Relaxed structures from a DFT study of an O vacancy near the interface of amorphous HfO2 on monolayer WSe2

They can include metastable forms and reference structures, such as a clean host or a free molecule. Learned potentials proposed many of the starting structures, and made any amorphous part.

A periodic cell (H16Hf100O207Se64W32, charge +2), relaxed in HSE06+D3(BJ):
419
Lattice="13.1978 11.4296 0 -13.1978 11.4296 0 0 0 20.1295" pbc="T T T"
Se -2.859 3.529 1.549
Se -4.544 6.412 1.534
Se -4.528 12.106 1.544
Se 8.675 12.113 1.544
Se -2.864 14.942 1.546
Se -6.213 14.955 1.536
Se 6.987 14.958 1.542
Se -4.549 17.839 1.529
Se -1.244 17.824 1.537
Se 0.404 3.533 1.587
Se 3.663 3.513 1.61
Se -1.228 6.391 1.569
Se 2.034 6.402 1.606
Se 5.296 6.394 1.565
Se -9.543 9.29 1.616
Se -6.194 9.276 1.563
Se -2.876 9.262 1.57
Se 0.404 9.253 1.594
Se 3.659 9.292 1.613
Se 7.022 9.28 1.564
Se 10.326 9.273 1.561
Se -11.166 12.104 1.621
Se -7.877 12.133 1.6
Se -1.228 12.105 1.585
Se 2.031 12.093 1.619
Se 5.327 12.127 1.6
Se 11.972 12.116 1.583
Se 0.404 14.949 1.573
Se 3.667 14.937 1.606
Se 2.046 17.832 1.601
Se 5.294 17.814 1.569
Se 0.411 20.69 1.587
W -1.249 2.585 3.238
W -6.199 5.446 3.172
W -2.894 5.44 3.191
W 0.385 5.438 3.241
W 3.672 5.43 3.235
W -7.864 8.319 3.193
W -4.543 8.312 3.195
W -1.248 8.29 3.23
W 5.343 8.326 3.193
W 8.665 8.312 3.192
W -6.183 11.18 3.207
W -2.893 11.164 3.222
W 7.024 11.181 3.209
W 10.31 11.168 3.22
W -7.85 14.039 3.234
W -4.537 14.017 3.182
W -1.249 14.01 3.231
W 5.349 14.035 3.234
W 8.667 14.021 3.183
W -6.2 16.873 3.168
W -2.897 16.864 3.174
W 0.382 16.865 3.211
W 3.669 16.854 3.236
W -1.247 19.724 3.214
W 2.029 2.574 3.268
W 2.044 8.306 3.259
W -12.806 11.15 3.264
W 0.392 11.147 3.268
W -9.51 11.167 3.271
W 3.69 11.167 3.273
W 2.029 13.999 3.258
W 2.04 19.732 3.254
Se -4.554 6.395 4.825
Se 5.356 6.408 4.811
Se -6.199 9.26 4.843
Se 7.012 9.261 4.843
Se -6.16 14.991 4.831
Se 7.041 14.99 4.829
Se -4.548 17.819 4.814
Se 5.351 17.832 4.813
Se 0.377 3.546 4.905
Se 3.685 3.536 4.897
Se -2.913 3.552 4.86
Se -1.274 6.387 4.884
Se 2.028 6.389 4.891
Se -9.486 9.242 4.891
Se 0.385 9.236 4.911
Se 3.718 9.246 4.902
Se -2.907 9.252 4.872
Se 10.301 9.252 4.866
Se -11.162 12.1 4.929
Se -7.812 12.138 4.893
Se -4.541 12.131 4.862
Se -1.265 12.115 4.9
Se 2.037 12.103 4.928
Se 5.39 12.138 4.893
Se 8.664 12.134 4.863
Se 11.936 12.115 4.901
Se -2.913 14.981 4.852
Se 0.377 14.981 4.889
Se 3.68 14.959 4.892
Se -1.273 17.813 4.857
Se 2.012 17.812 4.876
Se 0.381 20.663 4.904
H 5.905 6.512 7.023
H -7.31 6.672 7.031
H 2.869 5.67 7.182
H 2.803 16.945 7.222
H -4.69 7.112 7.332
O -7.716 14.867 7.311
O 5.479 14.886 7.256
H -4.779 18.399 7.353
H 0.371 11.755 7.535
H -12.845 11.693 7.558
O 3.554 17.427 7.583
O 0.143 10.829 7.704
O 0.092 22.209 7.729
O 0.969 2.108 7.759
O -2.221 2.516 7.828
O 3.547 6.031 7.759
O 0.945 13.487 7.764
O -2.222 13.935 7.82
O 6.201 6.217 7.894
O -7.083 6.352 7.912
O -9.984 9.318 7.898
O 8.354 7.672 8.008
O -4.792 7.777 8.022
Hf -7.199 13.145 8.102
Hf 5.983 13.178 8.088
O 2.795 9.408 8.212
O -9.141 12.41 8.242
O 4.031 12.41 8.255
O -0.092 16.451 8.371
O -0.095 5.029 8.545
O -5.191 12.749 8.462
O 7.986 12.795 8.451
O 1.092 19.126 8.48
Hf -0.507 3.15 8.62
O 1.059 7.637 8.6
Hf -0.501 14.579 8.589
Hf 4.983 16.147 8.702
Hf 5.05 4.678 8.793
O -1.296 19.996 8.842
O -1.258 8.63 8.937
O 6.045 11.204 8.948
Hf 3.088 19.023 8.862
O -2.544 6.41 9.043
O -7.159 11.161 8.987
Hf -10.77 13.317 9.04
O -2.524 17.741 8.998
Hf 3.048 7.555 9.091
Hf 0.684 9.631 9.101
Hf 2.399 13.316 9.079
O 3.168 15.219 9.107
O 5.076 8.665 9.171
Hf -9.099 10.464 9.226
Hf 0.515 21.027 9.193
O 3.237 3.792 9.295
Hf 4.098 10.528 9.267
Hf -3.27 13.419 9.338
Hf 9.901 13.468 9.344
Hf -3.218 19.596 9.293
Hf -3.196 8.282 9.357
O -8.103 8.529 9.426
Hf -0.507 6.7 9.549
Hf -6.349 7.491 9.517
Hf 6.724 7.494 9.459
Hf -0.421 18.068 9.471
O -4.384 15.138 9.646
O 8.741 15.19 9.623
O -3.32 11.174 9.725
O 9.867 11.257 9.734
O -11.082 11.355 9.653
O -7.355 14.259 9.745
O 5.808 14.346 9.695
O 8.111 9.171 9.835
O 2.115 11.397 9.825
O -5.077 9.201 9.929
Hf -5.381 11.226 9.922
Hf 7.822 11.219 9.875
O 4.472 6.395 10.09
O 0.832 2.88 10.24
O -1.428 12.748 10.238
O 0.854 14.365 10.21
O 6.408 16.938 10.193
O 3.95 17.484 10.192
O -1.462 1.36 10.269
O -1.923 3.654 10.324
O -1.834 15.077 10.338
O -6.618 16.76 10.261
O 2.369 20.415 10.351
Hf -3.303 5.193 10.609
O 1.928 6.209 10.641
Hf -3.236 16.588 10.595
O 1.443 17.581 10.624
O 2.286 9.017 10.653
O -4.408 7.036 10.757
O -4.32 18.442 10.767
O -0.141 10.523 10.928
O -0.088 22.117 10.913
Hf 7.266 14.766 11.032
Hf 2.358 15.803 10.959
O -0.045 19.584 11.036
Hf 2.291 4.291 11.076
O -4.801 12.859 11.114
O 8.34 12.888 11.096
O -10.136 13.302 11.136
O 3.211 13.559 11.101
Hf -5.879 14.778 11.065
O -0.016 7.909 11.203
O -2.678 20.436 11.157
O -2.691 8.959 11.278
O 4.358 10.755 11.334
Hf -2.018 11.109 11.323
Hf 11.171 11.115 11.345
O -1.559 17.543 11.335
O -1.653 6.065 11.406
O -8.962 10.76 11.354
O -6.801 7.83 11.648
O 6.439 7.863 11.551
O -6.14 10.504 11.735
O 7.107 10.489 11.695
Hf -11.411 11.246 11.722
Hf -0.633 2.648 11.789
Hf 1.691 10.924 11.836
Hf -0.533 14.078 11.793
Hf 5.324 6.083 11.908
Hf 5.153 17.52 11.873
Hf 1.766 19.2 11.912
Hf 8.512 8.737 12.041
O -4.395 4.363 12.126
Hf -4.777 8.761 12.136
O -4.31 15.771 12.145
Hf 1.788 7.688 12.156
O 3.848 4.694 12.262
O 6.279 13.353 12.325
O 0.803 4.233 12.402
Hf -8.757 12.697 12.431
Hf 4.386 12.7 12.398
O -6.867 13.36 12.355
O 0.911 15.589 12.406
O 3.706 16.14 12.397
O 3.801 19.246 12.413
O 3.887 7.823 12.533
O 6.286 15.902 12.525
Hf -7.957 9.375 12.594
Hf 5.35 9.375 12.619
O -6.829 15.871 12.648
Hf -1.419 19.094 12.573
O 0.759 1.31 12.67
Hf -1.491 7.645 12.667
O 0.762 12.629 12.654
O -1.92 12.682 12.685
O 11.254 12.679 12.736
O -3.837 10.642 12.927
O 9.4 10.675 12.853
O 1.493 21.032 12.965
Hf 7.642 11.966 13.114
O 1.397 9.429 13.177
Hf -5.534 11.958 13.167
O -1.522 3.722 13.297
O 2.961 11.566 13.32
O -10.234 11.685 13.379
O -1.369 15.137 13.361
O 0.53 18.506 13.389
O -3.315 19.511 13.473
O -1.214 21.073 13.483
O 0.443 7.004 13.578
O -3.49 8.096 13.607
O -7.618 11.299 13.612
O 5.63 11.289 13.634
O 7.253 8.906 13.694
O -1.218 9.441 13.729
O -6.128 8.957 13.763
O -4.566 13.693 13.85
O 8.548 13.692 13.815
O -9.449 13.987 13.927
Hf 7.803 15.666 13.927
O 5.415 6.37 14.05
O 3.677 13.886 13.973
Hf -5.243 15.678 13.982
Hf -0.114 5.043 14.107
Hf 0.151 16.467 14.106
O 5.105 17.736 14.078
O -5.302 6.23 14.16
O -1.844 6.223 14.169
Hf -2.59 13.775 14.242
O -5.024 17.673 14.158
O -1.62 17.67 14.178
Hf -2.693 2.404 14.264
Hf 1.927 1.692 14.432
Hf 4.465 4.389 14.38
Hf 1.878 12.915 14.421
Hf 4.226 15.785 14.419
O 2.919 5.628 14.55
O -8.536 9.027 14.62
O 2.562 16.987 14.63
O 4.949 9.006 14.66
Hf 10.336 9.999 14.661
Hf 0.485 21.139 14.736
O 0.606 3.151 14.824
Hf -2.879 9.928 14.812
O 0.708 14.535 14.844
Hf -6.695 7.55 15.094
Hf 6.796 7.545 15.129
Hf 0.422 9.309 15.112
O 7.707 11.398 15.122
O 6.179 15.282 15.06
O -3.629 4.283 15.156
Hf -3.539 6.5 15.216
Hf 3.665 7.326 15.236
O -5.585 11.443 15.156
O -2.777 11.977 15.173
O 10.308 12.019 15.238
O -6.831 15.368 15.162
Hf -3.286 17.895 15.239
Hf 3.311 18.729 15.247
O -3.518 15.704 15.276
O 1.261 11.218 15.435
O -11.915 11.387 15.382
Hf 5.703 10.728 15.581
Hf -7.646 10.767 15.565
O 2.272 8.671 15.757
O 1.645 19.902 15.779
O -3.059 19.811 15.908
O -1.172 21.638 15.954
O -1.753 2.611 16.109
O -0.098 5.181 16.106
O -2.953 8.273 16.068
O -1.195 10.189 16.109
O -1.681 13.965 16.115
O -0.03 16.578 16.226
O -8.184 7.13 16.391
O 5.337 7.092 16.426
O 2.272 2.142 16.453
O 4.278 3.962 16.494
O -5.36 7.004 16.465
O 2.251 13.479 16.492
O 4.169 15.401 16.536
O -5.12 18.198 16.514
O -6.68 9.391 16.643
O 6.8 9.361 16.637
O 0.037 7.857 16.657
O -7.193 12.577 16.706
O 6.093 12.564 16.689
O -9.254 11.11 16.819
O 4.079 11.06 16.835
Hf 0.183 3.248 16.883
O 8.101 14.282 16.88
Hf 0.267 14.466 16.869
O -3.654 10.594 17.011
Hf -4.983 12.168 17.012
Hf 8.302 12.218 16.96
O -5.087 14.247 16.956
Hf 6.155 14.796 17.043
O 3.083 6.594 17.054
Hf -1.791 11.918 17.073
Hf 11.395 11.985 17.08
Hf -7.008 14.818 17.123
O 2.788 18.094 17.078
O -3.278 5.83 17.183
O 9.648 10.598 17.159
Hf -3.148 3.749 17.309
Hf -3.115 15.042 17.313
O -2.799 17.318 17.292
Hf 2 11.516 17.383
Hf -11.282 11.637 17.403
O 0.057 1.207 17.55
O 0.084 12.513 17.586
O -0.773 19.289 17.646
Hf -2.476 20.374 17.745
Hf -0.688 6.22 17.845
Hf 1.818 8.009 17.793
O -3.251 13.027 17.94
Hf -2.729 8.933 17.963
O 9.973 13.089 17.962
O 6.362 16.581 17.967
Hf -0.706 17.213 17.959
Hf 1.522 19.432 17.951
Hf 3.186 3.181 18.051
O -1.329 4.199 18.114
Hf 3.179 14.533 18.099
O -6.726 16.547 18.126
Hf 4.796 6.483 18.24
O -1.317 15.305 18.245
Hf 4.607 17.907 18.208
O 1.388 3.825 18.32
Hf -5.159 6.364 18.301
O 1.452 9.917 18.304
O 1.362 15.19 18.324
O 1.321 21.413 18.262
Hf -5.026 17.796 18.395
Hf 5.104 11.93 18.451
Hf -8.191 11.967 18.456
Hf -6.345 9.386 18.62
Hf 7.158 9.433 18.605
O -5.961 11.426 18.594
O 7.365 11.484 18.572
O 9.055 8.265 18.719
O -4.504 8.357 18.74
O 11.737 10.53 18.651
O -8.027 14.027 18.693
O 5.199 14.015 18.651
O -1.832 7.478 18.827
O -1.671 10.558 18.755
O 3.131 12.536 18.779
O -10.15 12.62 18.774
H -0.507 21.81 18.788
O 0.894 6.638 18.863
O -6.907 7.453 18.919
O 6.549 7.501 18.934
O -4.322 4.518 18.973
O 3.708 8.08 18.954
O -4.175 15.948 18.961
O 0.834 17.91 18.989
O 3.441 19.498 18.962
O 3.625 4.999 19.128
H -0.766 10.399 19.054
O 3.52 16.406 19.127
H 2.72 5.346 19.232
H -9.281 8.901 19.198
H 4.214 8.903 19.173
O -8.103 10.11 19.196
O 5.355 10.066 19.152
H 2.597 16.718 19.224
H -4.704 15.375 19.528
H 8.378 15.364 19.554

A periodic cell (H16Hf100O207Se64W32, charge +1, net moment 1 μB), relaxed in HSE06+D3(BJ):
419
Lattice="13.1978 11.4296 0 -13.1978 11.4296 0 0 0 20.1295" pbc="T T T"
Se -4.555 6.414 1.544
Se -6.216 14.962 1.536
Se -4.551 17.848 1.532
Se -2.873 3.532 1.558
Se 0.391 3.536 1.586
Se 3.653 3.516 1.607
Se -1.241 6.397 1.575
Se 2.026 6.409 1.609
Se 5.294 6.403 1.565
Se -9.552 9.289 1.616
Se -6.202 9.277 1.57
Se -2.885 9.265 1.581
Se 0.393 9.261 1.607
Se 3.645 9.302 1.629
Se 7.012 9.288 1.572
Se 10.306 9.275 1.556
Se -11.178 12.104 1.617
Se -7.882 12.135 1.6
Se -4.533 12.11 1.55
Se -1.236 12.113 1.603
Se 2.02 12.101 1.639
Se 5.314 12.137 1.621
Se 8.658 12.117 1.552
Se 11.956 12.117 1.584
Se -2.869 14.95 1.557
Se 3.655 14.937 1.629
Se 0.393 14.954 1.594
Se 6.972 14.961 1.557
Se -1.245 17.819 1.563
Se 2.027 17.827 1.608
Se 5.284 17.817 1.581
Se 0.396 20.689 1.589
W -1.259 2.587 3.24
W -6.209 5.45 3.185
W -2.903 5.443 3.199
W 0.376 5.44 3.242
W 3.665 5.433 3.232
W -7.874 8.324 3.2
W -4.552 8.315 3.205
W -1.258 8.294 3.241
W 5.333 8.331 3.202
W 8.654 8.319 3.198
W -6.191 11.183 3.211
W -2.903 11.168 3.234
W 7.011 11.184 3.222
W 10.297 11.168 3.223
W -7.858 14.044 3.231
W -4.546 14.022 3.188
W 8.655 14.024 3.195
W -6.207 16.88 3.169
W -2.907 16.87 3.188
W 0.373 16.867 3.236
W 3.658 16.86 3.248
W -1.262 19.728 3.22
W 2.018 2.576 3.264
W 2.032 8.309 3.27
W -12.818 11.152 3.262
W -9.52 11.171 3.268
W 0.381 11.151 3.286
W 3.679 11.173 3.292
W -1.26 14.016 3.25
W 2.015 14.003 3.281
W 5.34 14.041 3.256
W 2.029 19.736 3.256
Se -4.562 6.398 4.835
Se 5.347 6.409 4.812
Se -6.172 14.996 4.831
Se 7.034 14.996 4.845
Se -4.561 17.826 4.82
Se 5.341 17.84 4.823
Se 0.369 3.547 4.905
Se 3.674 3.538 4.892
Se -2.92 3.554 4.868
Se -1.281 6.387 4.89
Se 2.02 6.386 4.891
Se 0.374 9.236 4.925
Se 3.707 9.245 4.914
Se -9.499 9.25 4.894
Se -6.21 9.266 4.851
Se -2.917 9.255 4.883
Se 7.001 9.263 4.854
Se 10.289 9.257 4.873
Se -11.172 12.103 4.926
Se -7.824 12.144 4.891
Se -4.554 12.137 4.869
Se -1.278 12.118 4.916
Se 2.026 12.106 4.948
Se 5.381 12.141 4.912
Se 8.657 12.136 4.872
Se 11.926 12.116 4.901
Se -2.929 14.987 4.865
Se 0.364 14.984 4.914
Se 3.668 14.968 4.91
Se -1.286 17.823 4.874
Se 2.005 17.824 4.89
Se 0.37 20.669 4.905
H 5.859 6.571 7.043
H -7.325 6.669 7.04
H 2.858 5.704 7.138
H 2.814 16.951 7.213
H -4.675 7.077 7.339
O -7.751 14.878 7.298
O 5.469 14.872 7.266
H -4.762 18.435 7.312
H 0.389 11.761 7.545
H -12.858 11.693 7.56
O 3.553 17.424 7.605
O 3.526 6.044 7.74
O 0.156 10.834 7.707
O 0.085 22.207 7.727
O 0.955 2.109 7.763
O -2.207 2.502 7.847
O 0.946 13.476 7.785
O -2.249 13.964 7.8
O -7.075 6.34 7.912
O 6.159 6.258 7.905
O -10.015 9.3 7.923
O -4.773 7.747 8.024
O 8.365 7.697 7.978
Hf -7.226 13.158 8.086
Hf 5.973 13.166 8.099
O 2.821 9.413 8.207
O -9.158 12.403 8.237
O 4.029 12.402 8.282
O -5.219 12.763 8.429
O -0.11 16.419 8.423
O -0.076 5.05 8.53
O 7.982 12.789 8.458
O 1.083 19.115 8.489
Hf -0.5 3.18 8.625
O 1.059 7.668 8.584
Hf -0.521 14.537 8.611
Hf 4.988 16.14 8.715
Hf 5.008 4.695 8.782
O -1.293 20.005 8.842
Hf 3.073 19.003 8.901
O -1.247 8.643 8.955
O -7.168 11.16 8.96
O 6.039 11.182 8.955
Hf -10.786 13.304 9.046
O -2.534 17.758 8.981
O -2.507 6.402 9.063
Hf 3.033 7.556 9.094
Hf 0.69 9.651 9.12
Hf 2.402 13.313 9.101
O 3.18 15.211 9.138
O 5.06 8.613 9.249
Hf -9.102 10.454 9.224
Hf 0.526 21.028 9.191
O 3.208 3.775 9.289
Hf 4.096 10.508 9.297
Hf -3.296 13.439 9.317
Hf -3.211 19.617 9.276
Hf -3.178 8.266 9.36
O -8.097 8.523 9.416
Hf 9.913 13.457 9.361
Hf -6.341 7.485 9.514
Hf 6.786 7.484 9.467
Hf -0.432 18.064 9.477
Hf -0.461 6.708 9.582
O -11.097 11.332 9.643
O -4.42 15.161 9.611
O 8.766 15.186 9.632
O -3.329 11.208 9.686
O 9.867 11.238 9.748
O -7.385 14.282 9.728
O 5.816 14.341 9.703
O 8.111 9.179 9.826
O 2.111 11.391 9.839
O -5.064 9.198 9.908
Hf -5.391 11.226 9.89
Hf 7.821 11.223 9.877
O 4.288 6.271 10.146
O -1.39 12.766 10.143
O 0.823 2.876 10.245
O 0.86 14.378 10.23
O -6.665 16.815 10.232
O 6.426 16.929 10.191
O 3.974 17.481 10.201
O -1.497 1.346 10.333
O -1.895 3.653 10.325
O -1.885 15.062 10.354
O 2.359 20.409 10.378
Hf -3.271 5.19 10.624
O 1.754 6.215 10.635
O 2.292 9.013 10.644
Hf -3.261 16.591 10.57
O 1.472 17.596 10.632
O -4.374 18.445 10.711
O -4.385 7.034 10.763
O -0.126 10.563 10.942
O -0.095 22.104 10.912
Hf -5.906 14.775 11.037
Hf 7.28 14.768 11.032
Hf 2.354 15.807 10.986
O -0.052 19.565 11.047
Hf 2.266 4.332 11.056
O -4.825 12.871 11.06
O 8.344 12.885 11.099
O -10.142 13.251 11.126
O 3.189 13.53 11.125
O -0.034 7.979 11.224
O -2.692 20.416 11.158
O -2.687 8.985 11.274
O -8.957 10.741 11.345
Hf -2.008 11.148 11.26
O -1.581 17.541 11.309
O -1.621 6.065 11.424
O 4.312 10.755 11.37
Hf 11.167 11.09 11.379
O -6.795 7.822 11.64
O 6.422 7.848 11.557
O -6.139 10.496 11.705
O 7.094 10.487 11.691
Hf -11.407 11.234 11.718
Hf -0.628 2.626 11.817
Hf -0.522 14.099 11.798
Hf 5.274 6.085 11.909
Hf 1.7 10.964 11.872
Hf 5.17 17.51 11.881
Hf 1.754 19.205 11.945
Hf 8.495 8.737 12.031
O -4.372 4.359 12.13
Hf -4.758 8.77 12.125
O -4.355 15.793 12.113
Hf 1.771 7.716 12.165
O 3.78 4.699 12.301
O -6.872 13.351 12.335
O 6.273 13.356 12.324
O 0.804 4.197 12.41
Hf -8.761 12.686 12.43
Hf 4.375 12.712 12.438
O 0.919 15.611 12.437
O 3.73 16.124 12.403
O 3.8 19.238 12.427
O 3.875 7.813 12.523
O 6.315 15.905 12.518
Hf -7.948 9.366 12.588
Hf 5.335 9.367 12.621
O -1.96 12.717 12.587
O -6.881 15.864 12.607
Hf -1.433 19.08 12.573
O 0.765 1.293 12.672
Hf -1.486 7.653 12.685
O 0.743 12.653 12.7
O 11.272 12.635 12.807
O -3.843 10.634 12.932
O 9.39 10.659 12.864
O 1.468 21.042 12.973
Hf 7.627 11.962 13.115
O 1.406 9.448 13.193
Hf -5.538 11.931 13.155
O -1.525 3.702 13.31
O 2.943 11.598 13.38
O -10.229 11.661 13.375
O -1.326 15.109 13.386
O 0.511 18.555 13.439
O -3.373 19.44 13.437
O -1.247 21.046 13.49
O 0.451 6.983 13.567
O -3.477 8.089 13.597
O -7.615 11.287 13.602
O 5.612 11.291 13.617
O 7.245 8.902 13.687
O -6.106 8.956 13.749
O -1.19 9.411 13.796
O -4.562 13.634 13.778
O 8.55 13.683 13.8
O -9.457 13.963 13.927
Hf 7.817 15.656 13.927
O 3.667 13.903 14.002
Hf -5.28 15.599 13.952
Hf -0.106 5.029 14.108
O 5.377 6.35 14.076
O -1.639 17.627 14.11
O 5.123 17.728 14.084
O -5.29 6.218 14.169
O -1.835 6.21 14.175
Hf -2.586 13.777 14.218
Hf 0.157 16.487 14.182
O -5.128 17.598 14.246
Hf -2.699 2.39 14.294
Hf 4.438 4.375 14.38
Hf -11.272 13.091 14.436
Hf 4.222 15.793 14.442
Hf 1.859 12.952 14.491
O 2.889 5.608 14.601
O -8.502 9.016 14.614
O 2.556 17 14.619
O 4.938 9.006 14.652
Hf 10.327 10.022 14.691
Hf 0.478 21.095 14.75
O 0.605 3.125 14.83
Hf -2.878 9.915 14.82
O 0.725 14.597 14.935
O 6.186 15.266 15.048
Hf -6.676 7.556 15.092
Hf 6.795 7.575 15.146
O -5.575 11.449 15.145
O 7.669 11.389 15.111
O -2.62 11.949 15.105
O -6.862 15.267 15.123
O -3.536 15.588 15.102
Hf -3.318 17.884 15.134
O -3.615 4.261 15.158
Hf -3.528 6.481 15.221
Hf 0.438 9.313 15.167
Hf 3.343 18.73 15.247
Hf 3.674 7.297 15.264
O 10.19 12.037 15.33
O -11.899 11.354 15.385
O 1.233 11.235 15.487
Hf -7.634 10.769 15.563
Hf 5.637 10.767 15.576
O 1.761 19.942 15.741
O 2.299 8.66 15.769
O -2.891 19.781 15.843
O -1.17 21.76 15.909
O -1.741 2.582 16.133
O -0.09 5.166 16.108
O -2.93 8.241 16.059
O -1.682 13.977 16.122
O -1.192 10.12 16.212
O -0.117 16.642 16.287
O 5.37 7.126 16.45
O -8.164 7.151 16.398
O 2.284 2.131 16.454
O 4.296 3.97 16.504
O -5.346 7.026 16.464
O 2.297 13.494 16.513
O 8.184 7.096 16.557
O -6.661 9.404 16.645
O 4.196 15.45 16.55
O 0.1 7.828 16.677
O 6.709 9.444 16.659
O -7.173 12.541 16.722
O 6.078 12.587 16.671
O -9.241 11.104 16.818
Hf 0.204 3.234 16.886
O -3.65 10.576 16.917
O 4.05 11.096 16.856
Hf 8.319 12.18 16.943
O -5.076 14.221 16.918
O 8.123 14.251 16.867
Hf -4.985 12.138 17.029
Hf 0.216 14.633 16.971
Hf 6.181 14.791 17.03
O -2.932 17.083 16.981
O 3.149 6.588 17.096
Hf -1.756 11.933 17.05
Hf 11.403 11.986 17.128
Hf -6.979 14.842 17.123
O 2.792 18.051 17.076
O -3.305 5.799 17.186
O 9.654 10.521 17.207
Hf -3.133 15.015 17.237
O -0.576 19.369 17.237
Hf -3.137 3.729 17.336
Hf -11.258 11.614 17.397
Hf 1.955 11.571 17.443
O 0.079 1.203 17.569
O 0.08 12.58 17.626
Hf -2.3 20.34 17.706
Hf 1.882 8.005 17.822
Hf -0.625 6.214 17.858
Hf -2.692 8.947 17.934
O -3.251 12.974 17.913
O 6.401 16.578 17.949
Hf 1.493 19.383 17.894
Hf 3.211 3.181 18.048
O 9.97 13.07 18.004
O -6.604 16.576 18.035
Hf -1.009 17.429 18.028
O -1.313 4.195 18.121
Hf 3.198 14.538 18.102
O -1.349 15.412 18.248
Hf 4.622 17.893 18.201
O 1.358 21.378 18.245
O 1.419 3.851 18.304
Hf -5.132 6.361 18.294
Hf 4.918 6.467 18.259
O 1.504 9.913 18.321
Hf 5.094 11.97 18.447
O 1.403 15.16 18.431
Hf -4.753 17.9 18.381
Hf -8.176 11.959 18.461
Hf -6.336 9.369 18.622
Hf 7.03 9.482 18.619
O -5.931 11.405 18.625
O 7.329 11.518 18.571
O -4.476 8.366 18.722
O 11.846 10.504 18.65
O -7.995 14.028 18.683
O 5.22 14.03 18.651
O -1.81 7.473 18.788
O -1.734 10.602 18.785
O -10.129 12.617 18.771
O 3.133 12.563 18.821
O -2.719 18.696 18.775
H -0.388 21.818 18.772
O 0.938 6.65 18.895
O -6.89 7.439 18.927
O 6.703 7.5 18.945
O -4.108 15.957 18.935
O -4.313 4.501 18.99
O 3.778 8.042 18.991
O 0.613 18.008 19.003
O 3.444 19.448 18.968
O 3.713 4.988 19.13
H 2.821 5.364 19.238
H -9.3 8.853 19.215
H 4.214 8.888 19.245
O -8.091 10.103 19.196
O 5.289 10.117 19.23
H -0.855 10.465 19.157
O 3.581 16.391 19.163
H 2.664 16.666 19.329
H -4.678 15.435 19.505
H 8.377 15.351 19.566
